Relaxed structures from a DFT study of these cases:
- the reaction HfBr2* + F* + HBr(g) → HfBr3* + HF(g) at a top Hf atom (originally bonded to already come out onto the surface, 6.3 Å from its site, and has 6 F) on fluorinated monoclinic HfO2(-111), with 18.3 F per nm²
- the reaction HfBr3* + F* → Hf vacancy + HfFBr3(g) at a top Hf atom (originally bonded to already come out onto the surface, 6.3 Å from its site, and has 6 F) on fluorinated monoclinic HfO2(-111), with 18.3 F per nm²
- the reaction Hf* + 4 F* → Hf vacancy + HfF4(g) at a top Hf atom (originally bonded to already come out onto the surface, 6.3 Å from its site, and has 6 F) on fluorinated monoclinic HfO2(-111), with 18.3 F per nm²
- the reaction Hf* + 4 F* + 3 HBr(g) → Hf vacancy + HfFBr3(g) + 3 HF(g) at a top Hf atom (originally bonded to already come out onto the surface, 6.3 Å from its site, and has 6 F) on fluorinated monoclinic HfO2(-111), with 18.3 F per nm²
- the reaction HfBr2* + F* + SiBr4(g) → HfBr3* + SiFBr3(g) at a top Hf atom (originally bonded to already come out onto the surface, 6.3 Å from its site, and has 6 F) on fluorinated monoclinic HfO2(-111), with 18.3 F per nm²
- the reaction Hf* + 4 F* + 3 SiBr4(g) → Hf vacancy + HfFBr3(g) + 3 SiFBr3(g) at a top Hf atom (originally bonded to already come out onto the surface, 6.3 Å from its site, and has 6 F) on fluorinated monoclinic HfO2(-111), with 18.3 F per nm²
- a top Hf atom (originally bonded to already come out onto the surface, 6.3 Å from its site, and has 6 F) carrying 2 Br (the surface has 2 F fewer) on fluorinated monoclinic HfO2(-111), with 18.3 F per nm²
- a top Hf atom (originally bonded to already come out onto the surface, 6.3 Å from its site, and has 6 F) carrying 3 Br (the surface has 3 F fewer) on fluorinated monoclinic HfO2(-111), with 18.3 F per nm²

They can include metastable forms and reference structures, such as a clean host or a free molecule. Learned potentials proposed many of the starting structures, and made any amorphous part.

A slab (Br3F45Hf36O48), relaxed in r2SCAN+rVV10 with the first 48 atoms held:
132
Lattice="11.8704 0 0 -4.9449 11.0328 0 0 0 30" pbc="T T F"
F 9.338 1.95 6.002
F 3.736 5.632 6
F -1.868 9.308 6
F 6.496 1.331 6.55
F 0.893 5.012 6.549
F 7.156 8.689 6.55
F 2.478 2.904 6.79
F 8.741 6.584 6.793
F 3.136 10.257 6.793
F -0.059 2.375 6.91
F 6.208 6.051 6.912
F 0.603 9.726 6.913
F 7.902 3.656 7.112
F 2.297 7.333 7.113
F -3.308 11.009 7.113
F 10.588 0.273 7.436
F 4.982 3.952 7.436
F -0.624 7.63 7.437
O 4.238 0.622 7.831
Hf 9.644 2.478 7.787
O -1.368 4.301 7.831
Hf 4.039 6.155 7.787
O 4.898 7.978 7.832
Hf -1.566 9.832 7.787
Hf 6.326 0.195 8.047
Hf 0.721 3.875 8.045
Hf 6.986 7.552 8.046
Hf 3.796 2.488 8.232
Hf -1.809 6.166 8.234
Hf 4.457 9.844 8.233
F 8.348 0.873 8.5
F 2.743 4.551 8.499
F -2.862 8.229 8.502
Hf 0.484 0.349 8.714
Hf 6.749 4.027 8.713
Hf 1.143 7.705 8.713
F 1.806 2.053 8.871
O 5.873 2.157 8.941
F 8.072 5.729 8.873
O 0.267 5.835 8.941
F 2.467 9.407 8.875
O 6.533 9.512 8.942
O -0.677 2.062 9.205
O 5.588 5.74 9.205
O -0.017 9.419 9.206
O 8.494 3.226 9.455
O 2.889 6.904 9.455
O -2.716 10.583 9.456
O 3.811 2.929 10.184
O -1.776 6.605 10.164
O 4.47 10.281 10.166
O 6.595 0.219 10.483
O 1.019 3.859 10.525
O 7.281 7.558 10.466
O 0.225 0.259 10.808
O 6.479 3.933 10.831
O 0.877 7.617 10.817
Hf 5.483 1.995 11.132
Hf -0.067 5.64 11.105
Hf 6.15 9.324 11.068
O 4.882 7.768 11.193
O 4.201 0.411 11.263
Hf -0.288 2.307 11.313
O -1.389 4.105 11.264
Hf 5.994 5.994 11.324
Hf 0.382 9.669 11.293
O 9.608 1.688 11.527
Hf 8.539 3.5 11.503
Hf 2.942 7.15 11.518
Hf -2.669 10.845 11.478
O 4.064 5.352 11.59
O -1.572 9.053 11.615
Hf 8.342 0.13 11.705
Hf -2.855 7.442 11.685
Hf 2.77 3.794 11.77
O 1.83 1.806 12.038
O 8.043 5.549 12.014
O 2.417 9.234 11.984
O 1.68 5.601 12.323
O -3.978 9.273 12.302
O 7.218 1.894 12.369
O -1.174 6.533 12.608
O 5.128 10.21 12.631
O 4.378 2.756 12.707
O -0.268 2.433 13.3
O 0.494 10.068 13.345
O 6.063 6.377 13.366
O 3.447 7.568 13.522
O 8.698 3.653 13.561
O -2.401 10.964 13.78
O 8.042 0.009 13.901
O -3.213 7.302 13.879
F 0.827 7.502 13.904
O 2.308 3.631 13.957
F 6.198 3.878 13.954
Hf 1.332 1.84 14.113
Hf 2.196 9.113 14.102
F 0.167 0.001 14.199
Hf 7.726 5.38 14.192
F -0.053 5.01 14.276
Hf -3.464 9.268 14.424
Hf 7.836 2.131 14.551
Hf -1.155 6.869 14.557
F 6.272 8.755 14.649
Hf 5.066 10.706 14.569
F 5.729 1.423 14.745
Hf 4.345 3.36 14.708
O 3.919 5.294 14.896
Hf 1.813 5.577 14.887
O -1.471 8.842 14.901
Hf 4.857 7.067 15.006
Hf -0.62 10.728 14.976
O 9.725 1.585 15.06
F 3.267 1.674 15.318
F -2.449 5.614 15.442
F 3.929 9.225 15.391
F 6.664 6.147 15.737
F 2.538 7.298 15.735
F 1.142 9.753 15.721
F 7.694 3.761 15.756
F 0.426 1.87 16.007
F 0.182 6.578 16.052
F -3.662 9.715 16.253
F 1.807 4.446 16.398
F 5.076 3.276 16.459
F 5.797 10.733 16.467
F -0.88 10.795 16.842
F 4.896 7.409 16.872
Hf 10.481 1.713 17.13
Br 7.87 1.164 17.284
Br -1.339 4.083 17.755
Br 11.137 0.79 19.311

A slab (Br3F45Hf36O48), relaxed in r2SCAN+rVV10 with the first 48 atoms held:
132
Lattice="11.8704 0 0 -4.9449 11.0328 0 0 0 30" pbc="T T F"
F 9.338 1.95 6.002
F 3.736 5.632 6
F -1.868 9.308 6
F 6.496 1.331 6.55
F 0.893 5.012 6.549
F 7.156 8.689 6.55
F 2.478 2.904 6.79
F 8.741 6.584 6.793
F 3.136 10.257 6.793
F -0.059 2.375 6.91
F 6.208 6.051 6.912
F 0.603 9.726 6.913
F 7.902 3.656 7.112
F 2.297 7.333 7.113
F -3.308 11.009 7.113
F 10.588 0.273 7.436
F 4.982 3.952 7.436
F -0.624 7.63 7.437
O 4.238 0.622 7.831
Hf 9.644 2.478 7.787
O -1.368 4.301 7.831
Hf 4.039 6.155 7.787
O 4.898 7.978 7.832
Hf -1.566 9.832 7.787
Hf 6.326 0.195 8.047
Hf 0.721 3.875 8.045
Hf 6.986 7.552 8.046
Hf 3.796 2.488 8.232
Hf -1.809 6.166 8.234
Hf 4.457 9.844 8.233
F 8.348 0.873 8.5
F 2.743 4.551 8.499
F -2.862 8.229 8.502
Hf 0.484 0.349 8.714
Hf 6.749 4.027 8.713
Hf 1.143 7.705 8.713
F 1.806 2.053 8.871
O 5.873 2.157 8.941
F 8.072 5.729 8.873
O 0.267 5.835 8.941
F 2.467 9.407 8.875
O 6.533 9.512 8.942
O -0.677 2.062 9.205
O 5.588 5.74 9.205
O -0.017 9.419 9.206
O 8.494 3.226 9.455
O 2.889 6.904 9.455
O -2.716 10.583 9.456
O 3.792 2.926 10.186
O -1.789 6.552 10.171
O 4.471 10.291 10.158
O 6.569 0.216 10.477
O 0.987 3.837 10.507
O 7.286 7.57 10.472
O 0.234 0.249 10.779
O 6.462 3.937 10.823
O 0.877 7.623 10.817
Hf 5.458 2.001 11.138
Hf -0.07 5.621 11.1
Hf 6.141 9.322 11.076
O 4.874 7.768 11.175
O 4.178 0.419 11.278
Hf -0.334 2.238 11.3
Hf 5.987 5.999 11.319
Hf 0.382 9.671 11.298
O -1.348 4.048 11.442
O 9.573 1.693 11.485
Hf 8.504 3.504 11.514
Hf 2.936 7.156 11.514
Hf -2.683 10.846 11.487
O 4.057 5.354 11.593
O -1.581 9.064 11.593
Hf 8.319 0.134 11.696
Hf -2.858 7.447 11.684
Hf 2.747 3.801 11.77
O 8.042 5.55 11.988
O 2.444 9.245 11.989
O 1.74 1.882 12.085
O 7.189 1.92 12.342
O 1.668 5.597 12.306
O -3.977 9.308 12.335
O -1.148 6.548 12.586
O 5.108 10.202 12.599
O 4.337 2.763 12.72
O -0.387 1.434 13.316
O 6.08 6.422 13.338
O 0.563 10.135 13.322
O 3.395 7.514 13.511
O 8.641 3.67 13.555
O -3.183 7.285 13.827
O -2.389 11.005 13.752
O 8.132 0.131 13.89
F 6.152 3.908 13.948
F 0.846 7.566 13.872
O 2.246 3.63 13.969
Hf 2.289 9.175 14.116
Hf 1.382 1.743 14.163
Hf 7.713 5.41 14.192
F -0.008 5.018 14.26
Hf 10.252 0.028 14.41
Hf -1.124 6.871 14.532
F 6.337 8.832 14.518
Hf -3.415 9.199 14.494
Hf 7.758 2.179 14.579
Hf 4.29 3.438 14.714
F 5.686 1.46 14.755
Hf 1.867 5.699 14.83
O -1.394 8.861 14.787
O 3.942 5.381 14.862
Hf -0.583 10.759 14.927
Hf 4.907 7.203 14.966
O 9.643 1.811 15.125
F -4.424 10.961 15.056
F 4.113 9.307 15.156
F 3.236 1.697 15.348
F -2.419 5.603 15.394
F 6.662 6.231 15.712
F 2.523 7.486 15.706
F 1.179 9.867 15.706
F 7.641 3.86 15.753
F 0.286 2.233 15.896
F 0.218 6.618 16.017
F -3.626 8.686 16.302
F 1.903 4.616 16.38
F 5.529 10.898 16.44
F 5.019 3.3 16.459
F -1.109 10.678 16.745
F 4.86 7.459 16.838
Hf 10.379 1.911 17.134
Br 7.781 1.323 17.35
Br -1.553 4.23 17.933
Br 11.432 0.907 19.123

A slab (Br3F45Hf36O48), relaxed in r2SCAN+rVV10 with the first 48 atoms held:
132
Lattice="11.8704 0 0 -4.9449 11.0328 0 0 0 30" pbc="T T F"
F 9.338 1.95 6.002
F 3.736 5.632 6
F -1.868 9.308 6
F 6.496 1.331 6.55
F 0.893 5.012 6.549
F 7.156 8.689 6.55
F 2.478 2.904 6.79
F 8.741 6.584 6.793
F 3.136 10.257 6.793
F -0.059 2.375 6.91
F 6.208 6.051 6.912
F 0.603 9.726 6.913
F 7.902 3.656 7.112
F 2.297 7.333 7.113
F -3.308 11.009 7.113
F 10.588 0.273 7.436
F 4.982 3.952 7.436
F -0.624 7.63 7.437
O 4.238 0.622 7.831
Hf 9.644 2.478 7.787
O -1.368 4.301 7.831
Hf 4.039 6.155 7.787
O 4.898 7.978 7.832
Hf -1.566 9.832 7.787
Hf 6.326 0.195 8.047
Hf 0.721 3.875 8.045
Hf 6.986 7.552 8.046
Hf 3.796 2.488 8.232
Hf -1.809 6.166 8.234
Hf 4.457 9.844 8.233
F 8.348 0.873 8.5
F 2.743 4.551 8.499
F -2.862 8.229 8.502
Hf 0.484 0.349 8.714
Hf 6.749 4.027 8.713
Hf 1.143 7.705 8.713
F 1.806 2.053 8.871
O 5.873 2.157 8.941
F 8.072 5.729 8.873
O 0.267 5.835 8.941
F 2.467 9.407 8.875
O 6.533 9.512 8.942
O -0.677 2.062 9.205
O 5.588 5.74 9.205
O -0.017 9.419 9.206
O 8.494 3.226 9.455
O 2.889 6.904 9.455
O -2.716 10.583 9.456
O 3.784 2.929 10.186
O -1.797 6.532 10.178
O 4.487 10.281 10.152
O 6.551 0.218 10.457
O 0.975 3.839 10.504
O 7.298 7.561 10.47
O 0.222 0.235 10.791
O 6.475 3.951 10.811
O 0.862 7.61 10.816
Hf 5.428 2.004 11.108
Hf -0.062 5.621 11.095
O 4.879 7.772 11.149
Hf 6.174 9.307 11.078
O 4.168 0.429 11.299
Hf -0.331 2.227 11.316
Hf 5.976 6.002 11.286
Hf 0.355 9.677 11.319
O 9.558 1.689 11.48
Hf 8.525 3.506 11.492
O -1.351 4.04 11.472
Hf 2.933 7.151 11.508
Hf -2.703 10.84 11.54
Hf 8.309 0.109 11.623
O 4.058 5.364 11.566
O -1.588 9.054 11.566
Hf -2.841 7.47 11.701
Hf 2.745 3.807 11.791
O 2.401 9.24 11.939
O 8.048 5.539 11.993
O 1.712 1.897 12.068
O 7.185 1.944 12.275
O 1.682 5.59 12.286
O -3.987 9.268 12.362
O -1.134 6.534 12.601
O 5.094 10.193 12.598
O 4.423 2.844 12.715
O -0.464 1.416 13.347
O 6.069 6.395 13.325
O 0.497 10.085 13.371
O 3.477 7.604 13.478
O 8.617 3.644 13.636
O -2.427 10.958 13.69
O 8.058 0.085 13.751
O -3.152 7.274 13.834
O 2.278 3.599 13.961
F 0.908 7.452 13.956
Hf 7.732 5.474 14.102
Hf 2.265 9.162 14.064
Hf 1.376 1.69 14.18
F 6.285 3.821 14.259
F 0 4.93 14.252
Hf 7.656 2.053 14.357
Hf 5.331 10.954 14.4
F 6.279 8.821 14.525
Hf -1.105 6.768 14.559
F 5.683 1.414 14.694
Hf 4.296 3.361 14.748
Hf -3.38 9.181 14.679
O 3.95 5.317 14.801
Hf 1.863 5.545 14.931
O -1.338 8.713 14.863
Hf 4.873 7.132 14.967
Hf -0.62 10.648 15.141
F -4.566 10.908 15.076
F 4.038 9.398 15.229
O 9.35 1.453 15.342
F 3.259 1.645 15.306
F -2.467 5.505 15.423
F 6.601 5.964 15.687
F 2.681 7.292 15.732
F 1.198 9.618 15.715
F 0.513 2.363 15.751
F 0.237 6.463 16.074
F -2.449 10.418 16.123
F 7.667 2.895 16.264
F 8.09 8.22 16.27
F 4.961 3.302 16.521
F 2.029 4.512 16.491
F 5.038 7.566 16.803
F 4.793 0.23 16.869
Hf 9.215 1.903 17.354
Br 5.676 10.83 17.547
Br -1.384 3.806 18.197
Br 7.456 1.191 18.896

A slab (Br3F45Hf36O48), relaxed in r2SCAN+rVV10 with the first 48 atoms held:
132
Lattice="11.8704 0 0 -4.9449 11.0328 0 0 0 30" pbc="T T F"
F 9.338 1.95 6.002
F 3.736 5.632 6
F -1.868 9.308 6
F 6.496 1.331 6.55
F 0.893 5.012 6.549
F 7.156 8.689 6.55
F 2.478 2.904 6.79
F 8.741 6.584 6.793
F 3.136 10.257 6.793
F -0.059 2.375 6.91
F 6.208 6.051 6.912
F 0.603 9.726 6.913
F 7.902 3.656 7.112
F 2.297 7.333 7.113
F -3.308 11.009 7.113
F 10.588 0.273 7.436
F 4.982 3.952 7.436
F -0.624 7.63 7.437
O 4.238 0.622 7.831
Hf 9.644 2.478 7.787
O -1.368 4.301 7.831
Hf 4.039 6.155 7.787
O 4.898 7.978 7.832
Hf -1.566 9.832 7.787
Hf 6.326 0.195 8.047
Hf 0.721 3.875 8.045
Hf 6.986 7.552 8.046
Hf 3.796 2.488 8.232
Hf -1.809 6.166 8.234
Hf 4.457 9.844 8.233
F 8.348 0.873 8.5
F 2.743 4.551 8.499
F -2.862 8.229 8.502
Hf 0.484 0.349 8.714
Hf 6.749 4.027 8.713
Hf 1.143 7.705 8.713
F 1.806 2.053 8.871
O 5.873 2.157 8.941
F 8.072 5.729 8.873
O 0.267 5.835 8.941
F 2.467 9.407 8.875
O 6.533 9.512 8.942
O -0.677 2.062 9.205
O 5.588 5.74 9.205
O -0.017 9.419 9.206
O 8.494 3.226 9.455
O 2.889 6.904 9.455
O -2.716 10.583 9.456
O 3.785 2.929 10.186
O -1.797 6.532 10.178
O 4.487 10.281 10.153
O 6.551 0.218 10.458
O 0.977 3.84 10.505
O 7.298 7.562 10.47
O 0.222 0.235 10.791
O 6.475 3.952 10.811
O 0.862 7.61 10.816
Hf 5.428 2.003 11.108
Hf -0.061 5.621 11.096
O 4.879 7.773 11.149
Hf 6.174 9.307 11.079
O 4.168 0.428 11.298
Hf -0.332 2.227 11.317
Hf 5.975 6.002 11.286
Hf 0.355 9.677 11.32
O 9.558 1.689 11.48
Hf 8.524 3.507 11.491
O -1.351 4.04 11.47
Hf 2.934 7.152 11.508
Hf -2.703 10.839 11.54
Hf 8.309 0.109 11.623
O 4.058 5.364 11.564
O -1.588 9.054 11.566
Hf -2.841 7.47 11.7
Hf 2.745 3.807 11.791
O 2.401 9.24 11.94
O 8.049 5.54 11.992
O 1.713 1.897 12.067
O 7.186 1.945 12.274
O 1.682 5.59 12.288
O -3.987 9.268 12.362
O -1.134 6.535 12.6
O 5.094 10.193 12.599
O 4.424 2.844 12.715
O -0.463 1.417 13.347
O 6.069 6.394 13.325
O 0.497 10.087 13.372
O 3.478 7.604 13.478
O 8.616 3.646 13.635
O -2.427 10.957 13.688
O 8.059 0.085 13.752
O -3.152 7.274 13.833
O 2.279 3.598 13.961
F 0.908 7.454 13.953
Hf 7.732 5.474 14.102
Hf 2.266 9.161 14.064
Hf 1.377 1.689 14.18
F 6.284 3.821 14.26
F 0 4.929 14.252
Hf 7.655 2.054 14.356
Hf 5.331 10.956 14.402
F 6.279 8.819 14.525
Hf -1.105 6.768 14.558
F 5.684 1.416 14.695
Hf 4.296 3.362 14.748
Hf -3.38 9.181 14.679
O 3.95 5.318 14.798
Hf 1.863 5.546 14.927
O -1.337 8.713 14.863
Hf 4.873 7.133 14.967
Hf -0.618 10.648 15.142
F -4.565 10.908 15.073
F 4.038 9.397 15.228
O 9.351 1.456 15.34
F 3.261 1.644 15.304
F -2.467 5.505 15.423
F 6.601 5.964 15.687
F 2.682 7.292 15.73
F 1.198 9.617 15.715
F 0.516 2.361 15.752
F 0.239 6.464 16.071
F -2.448 10.419 16.122
F 7.667 2.897 16.264
F 8.092 8.22 16.269
F 4.957 3.301 16.522
F 2.031 4.513 16.487
F 5.037 7.565 16.803
F 4.795 0.231 16.869
Hf 9.213 1.903 17.353
Br 5.674 10.828 17.54
Br -1.383 3.802 18.2
Br 7.452 1.181 18.888

A slab (Br3F45Hf36O48), relaxed in r2SCAN+rVV10 with the first 48 atoms held:
132
Lattice="11.8704 0 0 -4.9449 11.0328 0 0 0 30" pbc="T T F"
F 9.338 1.95 6.002
F 3.736 5.632 6
F -1.868 9.308 6
F 6.496 1.331 6.55
F 0.893 5.012 6.549
F 7.156 8.689 6.55
F 2.478 2.904 6.79
F 8.741 6.584 6.793
F 3.136 10.257 6.793
F -0.059 2.375 6.91
F 6.208 6.051 6.912
F 0.603 9.726 6.913
F 7.902 3.656 7.112
F 2.297 7.333 7.113
F -3.308 11.009 7.113
F 10.588 0.273 7.436
F 4.982 3.952 7.436
F -0.624 7.63 7.437
O 4.238 0.622 7.831
Hf 9.644 2.478 7.787
O -1.368 4.301 7.831
Hf 4.039 6.155 7.787
O 4.898 7.978 7.832
Hf -1.566 9.832 7.787
Hf 6.326 0.195 8.047
Hf 0.721 3.875 8.045
Hf 6.986 7.552 8.046
Hf 3.796 2.488 8.232
Hf -1.809 6.166 8.234
Hf 4.457 9.844 8.233
F 8.348 0.873 8.5
F 2.743 4.551 8.499
F -2.862 8.229 8.502
Hf 0.484 0.349 8.714
Hf 6.749 4.027 8.713
Hf 1.143 7.705 8.713
F 1.806 2.053 8.871
O 5.873 2.157 8.941
F 8.072 5.729 8.873
O 0.267 5.835 8.941
F 2.467 9.407 8.875
O 6.533 9.512 8.942
O -0.677 2.062 9.205
O 5.588 5.74 9.205
O -0.017 9.419 9.206
O 8.494 3.226 9.455
O 2.889 6.904 9.455
O -2.716 10.583 9.456
O 3.781 2.905 10.195
O -1.79 6.574 10.17
O 4.48 10.293 10.165
O 6.58 0.203 10.482
O 0.998 3.835 10.5
O 7.28 7.558 10.477
O 0.224 0.265 10.799
O 6.478 3.939 10.814
O 0.87 7.623 10.813
Hf 5.457 2.006 11.122
Hf -0.066 5.638 11.104
Hf 6.14 9.319 11.078
Hf -0.273 2.304 11.244
O 4.876 7.77 11.199
O 4.195 0.417 11.315
O -1.376 4.086 11.316
Hf 5.973 5.987 11.292
Hf 0.382 9.666 11.289
Hf 8.541 3.496 11.519
O 4.049 5.348 11.548
Hf 2.926 7.126 11.511
Hf -2.673 10.851 11.49
O 9.647 1.694 11.572
O -1.587 9.051 11.56
Hf 8.354 0.125 11.707
Hf -2.843 7.446 11.697
Hf 2.768 3.796 11.842
O 8.015 5.535 12.007
O 2.44 9.227 11.974
O 1.749 1.825 12.09
O 1.669 5.587 12.233
O 7.223 1.907 12.281
O -3.973 9.278 12.297
O -1.153 6.54 12.634
O 5.133 10.219 12.637
O 4.448 2.841 12.72
F -0.275 2.506 13.327
O 0.464 9.934 13.34
O 5.952 6.279 13.354
O 3.437 7.511 13.53
O 8.713 3.652 13.619
O -3.243 7.303 13.835
O -2.327 10.897 13.752
O 8.047 0.024 13.877
O 2.339 3.663 14.017
Hf 7.661 5.361 14.117
F 0.877 7.437 14.061
Hf 2.214 9.104 14.068
Hf 1.418 1.71 14.247
F -0.004 4.998 14.33
O 0.236 0.02 14.375
Hf 7.683 2.094 14.448
F 6.21 8.684 14.441
Hf -3.528 9.28 14.393
O 6.419 3.754 14.516
F 5.641 1.277 14.625
Hf -1.176 6.822 14.602
Hf 5.207 10.714 14.597
Hf 4.47 3.348 14.805
F 9.747 1.606 14.872
Hf 4.838 7.044 14.977
O -1.537 8.785 14.953
Hf -0.613 10.642 14.997
O 3.966 5.263 15.086
Hf 1.823 5.465 15.148
F 3.285 1.597 15.25
F 3.937 9.204 15.301
F 9.351 5.538 15.432
F 6.664 6.168 15.717
F 1.18 9.756 15.722
F 0.652 2.296 15.869
F 2.691 7.211 15.871
F 0.133 6.519 16.151
F 7.629 1.871 16.327
F -4.004 9.018 16.308
F 4.8 3.029 16.643
F 5.67 10.438 16.561
F 1.865 4.509 16.732
F 5.303 7.846 16.812
F -1.074 10.671 16.827
Hf 6.491 9.15 18.09
Br 0.967 0.023 18.801
Br 7.745 7.198 18.95
Br 4.56 9.36 19.595

A slab (Br3F45Hf36O48), relaxed in r2SCAN+rVV10 with the first 48 atoms held:
132
Lattice="11.8704 0 0 -4.9449 11.0328 0 0 0 30" pbc="T T F"
F 9.338 1.95 6.002
F 3.736 5.632 6
F -1.868 9.308 6
F 6.496 1.331 6.55
F 0.893 5.012 6.549
F 7.156 8.689 6.55
F 2.478 2.904 6.79
F 8.741 6.584 6.793
F 3.136 10.257 6.793
F -0.059 2.375 6.91
F 6.208 6.051 6.912
F 0.603 9.726 6.913
F 7.902 3.656 7.112
F 2.297 7.333 7.113
F -3.308 11.009 7.113
F 10.588 0.273 7.436
F 4.982 3.952 7.436
F -0.624 7.63 7.437
O 4.238 0.622 7.831
Hf 9.644 2.478 7.787
O -1.368 4.301 7.831
Hf 4.039 6.155 7.787
O 4.898 7.978 7.832
Hf -1.566 9.832 7.787
Hf 6.326 0.195 8.047
Hf 0.721 3.875 8.045
Hf 6.986 7.552 8.046
Hf 3.796 2.488 8.232
Hf -1.809 6.166 8.234
Hf 4.457 9.844 8.233
F 8.348 0.873 8.5
F 2.743 4.551 8.499
F -2.862 8.229 8.502
Hf 0.484 0.349 8.714
Hf 6.749 4.027 8.713
Hf 1.143 7.705 8.713
F 1.806 2.053 8.871
O 5.873 2.157 8.941
F 8.072 5.729 8.873
O 0.267 5.835 8.941
F 2.467 9.407 8.875
O 6.533 9.512 8.942
O -0.677 2.062 9.205
O 5.588 5.74 9.205
O -0.017 9.419 9.206
O 8.494 3.226 9.455
O 2.889 6.904 9.455
O -2.716 10.583 9.456
O 3.787 2.921 10.193
O -1.797 6.573 10.172
O 4.476 10.283 10.173
O 6.59 0.201 10.477
O 0.993 3.836 10.494
O 7.283 7.562 10.487
O 0.218 0.26 10.804
O 6.482 3.942 10.816
O 0.873 7.627 10.808
Hf 5.457 2.003 11.117
Hf -0.072 5.637 11.092
Hf 6.155 9.319 11.093
Hf -0.275 2.304 11.248
O 4.876 7.774 11.204
O 4.194 0.419 11.265
O -1.375 4.08 11.325
Hf 5.974 5.991 11.29
Hf 0.369 9.671 11.265
Hf 8.54 3.496 11.523
Hf 2.923 7.132 11.513
O -1.58 9.042 11.535
Hf -2.684 10.843 11.491
O 9.641 1.691 11.576
O 4.049 5.356 11.563
Hf 8.352 0.12 11.713
Hf -2.849 7.463 11.725
Hf 2.764 3.797 11.836
O 8.016 5.54 12.022
O 2.398 9.237 12.015
O 1.744 1.839 12.079
O 1.668 5.59 12.22
O 7.219 1.902 12.289
O -3.966 9.269 12.338
O -1.16 6.522 12.625
O 5.129 10.22 12.646
O 4.451 2.836 12.718
F -0.267 2.465 13.34
O 0.421 9.993 13.341
O 5.955 6.279 13.354
O 3.441 7.556 13.529
O 8.719 3.648 13.624
O -2.275 10.899 13.598
O 8.038 0.016 13.894
O -3.223 7.314 13.88
O 2.345 3.657 14.018
F 0.865 7.452 14.033
Hf 7.67 5.367 14.125
Hf 2.188 9.109 14.102
Hf 1.445 1.679 14.24
F 0.011 4.972 14.315
O 0.257 0.005 14.378
F 6.204 8.69 14.449
Hf 7.693 2.089 14.454
O 6.43 3.751 14.513
Hf -3.486 9.308 14.537
Hf -1.17 6.772 14.585
Hf 5.22 10.695 14.601
F 5.654 1.257 14.664
Hf 4.487 3.366 14.786
F 9.753 1.586 14.893
Hf 4.836 7.046 14.949
O -1.427 8.732 14.909
Hf -0.677 10.632 14.895
O 3.953 5.275 15.082
F 3.349 1.602 15.202
Hf 1.821 5.434 15.176
F 3.909 9.225 15.335
F 9.352 5.507 15.448
F 6.645 6.147 15.717
F 2.636 7.232 15.836
F 1.051 9.791 15.761
F 0.702 2.302 15.862
F -2.479 10.579 16.01
F 0.144 6.48 16.146
F 7.634 1.891 16.338
F 7.765 8.675 16.352
F 4.78 3.026 16.634
F 5.749 10.362 16.55
F 1.897 4.498 16.771
F 5.205 7.767 16.822
Hf 6.431 9.003 18.103
Br -3.936 10.778 18.944
Br 7.433 6.981 19.116
Br 4.41 9.42 19.456
